Relaxed structures: Fm-3m LiCl(100) on R-3c RhF3(01-12)

2 cells of LiCl(100) on 1 of RhF3(01-12), with [010] along [2-1-10]; the film is strained by +4.4% and −4.8% in the plane and +0.8% along its normal. The learned potential PET-MAD placed the film on the substrate, for up to three pairs of terminations. DFT then relaxed up to 6 Å on each side of the interface, with the rest of the substrate held and the rest of the film rigid, and the same atoms of each slab alone.

The interface (16 Cl, 42 F, 16 Li and 14 Rh atoms), relaxed in r2SCAN+rVV10:
88
Lattice="4.8371 0 0 0 5.3081 0 0 0 60.48" pbc="T T F"
F 3.963 2.93 7.81
F 0.718 1.021 8.839
F 1.485 3.679 8.849
Rh 2.314 0.04 9.504
Rh 4.74 2.705 9.501
F 3.14 1.742 10.123
F 3.956 4.407 10.11
F 0.8 2.485 11.308
F 1.562 5.141 11.308
F 4.045 0.551 12.472
F 3.219 3.203 12.476
Rh 0.004 2.254 13.09
Rh 2.422 4.909 13.083
F 1.627 1.304 13.703
F 0.791 3.958 13.703
F 4.001 2.025 14.869
F 3.254 4.679 14.869
F 0.791 0.093 16.035
F 1.627 2.747 16.035
Rh 0 1.8 16.65
Rh 2.419 4.454 16.65
F 3.21 0.854 17.265
F 4.046 3.508 17.265
F 0.836 1.575 18.431
F 1.583 4.229 18.431
F 3.21 2.296 19.597
F 4.046 4.951 19.597
Rh 0 1.35 20.212
Rh 2.419 4.004 20.212
F 1.627 0.404 20.828
F 0.791 3.058 20.828
F 4.001 1.125 21.994
F 3.254 3.779 21.994
F 1.627 1.846 23.159
F 0.791 4.5 23.159
Rh 0 0.9 23.775
Rh 2.419 3.554 23.775
F 4.046 2.608 24.39
F 3.21 5.262 24.39
F 0.836 0.675 25.556
F 1.583 3.329 25.556
F 3.21 1.396 26.722
F 4.046 4.05 26.722
Rh 0 0.45 27.331
Rh 2.419 3.102 27.338
F 0.796 2.152 27.95
F 1.621 4.806 27.951
F 4.02 0.239 29.116
F 3.237 2.877 29.126
F 1.678 0.914 30.28
F 0.836 3.558 30.29
Rh 0.067 5.276 30.872
Rh 2.443 2.603 30.954
F 4.112 1.675 31.528
F 3.334 4.275 31.599
F 0.822 4.904 32.618
Cl 1.801 2.369 33.175
Li 4.305 3.58 33.269
Li 1.385 0.206 34.36
Cl 3.75 5.242 34.752
Cl 1.348 0.009 37.218
Li 3.767 5.302 37.191
Cl 3.774 2.641 37.256
Li 1.357 2.711 37.461
Li 1.353 0.006 39.833
Cl 3.772 0.006 39.833
Cl 1.353 2.66 39.833
Li 3.772 2.66 39.833
Cl 1.353 0.006 42.393
Li 3.772 0.006 42.393
Li 1.353 2.66 42.393
Cl 3.772 2.66 42.393
Li 1.353 0.006 44.954
Cl 3.772 0.006 44.954
Cl 1.353 2.66 44.954
Li 3.772 2.66 44.954
Cl 1.353 0.006 47.514
Li 3.772 0.006 47.514
Li 1.353 2.66 47.514
Cl 3.772 2.66 47.514
Cl 3.772 0.002 50.046
Cl 1.353 2.656 50.046
Li 1.356 0.016 50.114
Li 3.775 2.67 50.114
Li 3.771 0.011 52.481
Li 1.353 2.665 52.481
Cl 1.353 0.003 52.667
Cl 3.772 2.657 52.667

The strained slab of Fm-3m LiCl(100) alone (16 Cl and 16 Li atoms), relaxed in r2SCAN+rVV10:
32
Lattice="4.8371 0 0 0 5.3081 0 0 0 32" pbc="T T F"
Cl 3.78 0.004 7.006
Cl 1.363 2.663 7.002
Li 1.362 0.116 7.205
Li 3.781 2.773 7.202
Li 1.368 2.719 9.536
Cl 1.363 0.002 9.629
Li 3.784 0.064 9.555
Cl 3.783 2.657 9.625
Li 1.363 0.017 12.164
Cl 3.781 0.017 12.164
Cl 1.363 2.671 12.164
Li 3.781 2.671 12.164
Cl 1.363 0.017 14.725
Li 3.781 0.017 14.725
Li 1.363 2.671 14.725
Cl 3.781 2.671 14.725
Li 1.363 0.017 17.285
Cl 3.781 0.017 17.285
Cl 1.363 2.671 17.285
Li 3.781 2.671 17.285
Cl 1.363 0.017 19.845
Li 3.781 0.017 19.845
Li 1.363 2.671 19.845
Cl 3.781 2.671 19.845
Li 1.366 0.027 22.445
Cl 3.782 0.013 22.378
Cl 1.363 2.667 22.378
Li 3.785 2.681 22.445
Li 3.781 0.022 24.813
Li 1.362 2.676 24.813
Cl 1.363 0.014 24.998
Cl 3.781 2.668 24.998
